Crystal record: Ca2MgCl4I2 (I4/mmm)

Ca2MgCl4I2 was derived from Ba2CuCl4I2 (I4/mmm; itself a randomly generated crystal) by replacing Cu by Mg, then replacing Ba by Pb, then replacing Pb by Ca.

We optimised the atoms and lattice with plane-wave PBEsol in VASP, keeping the symmetry. We then ran the hybrid HSE06@PBE (GPAW) on the result. For comparison we relaxed it with the machine-learned potential PET-OMAD-S.

Computing times, on virtual CPUs of a shared server
Method | k-points | One run
PBEsol (VASP) | 5×5×5 | not given
HSE06@PBE (GPAW) | 3×3×3 | 2.2 min on 4 CPUs
PET-OMAD-S | n/a | under 1 s on 1 CPU
One run is the wall time to compute the 9-atom cell from scratch, at fixed geometry with those k-points, plus any analysis of its bands, orbitals and charges, which differs between methods.

A machine-learned potential finds that this structure, once disturbed, distorts and gains at least 92 meV per atom. The HSE06@PBE k-mesh misses a band edge, which was reached by a step of 0.08 eV along the PBEsol bands. Spin-orbit coupling is left out of the properties listed below, though the crystal holds I. The formation energy's elemental references include the I2 molecule.

The crystal is tetragonal, I4/mmm (No. 139), with a = 7.877 Å, c = 9.156 Å. Its sites are Cl 8j (0.190, 1/2, 0); Mg 2b (0, 0, 1/2); I 4e (0, 0, 0.196); Ca 4d (0, 1/2, 1/4).

Property | Method and value
Band gap (eV) | PBEsol gives 2.70, HSE06@PBE gives 3.82
Formation energy (eV/atom) | PBEsol gives −1.884, PET-OMAD-S gives −1.870
Volume per atom (Å³) | PBEsol gives 31.56, PET-OMAD-S gives 31.57
Harmonic-mean electron mass (m_e) | PBEsol gives 0.470
Harmonic-mean hole mass (m_e) | PBEsol gives 2.01

In PBEsol the gap is indirect; the valence edge is mainly I p; the conduction edge is mainly Ca d and Ca s. mBJ in the program VASP has no result, as it failed a test of convergence.

At 0 K, PBEsol finds it unstable, with imaginary vibration at the zone centre (down to 84i cm⁻¹).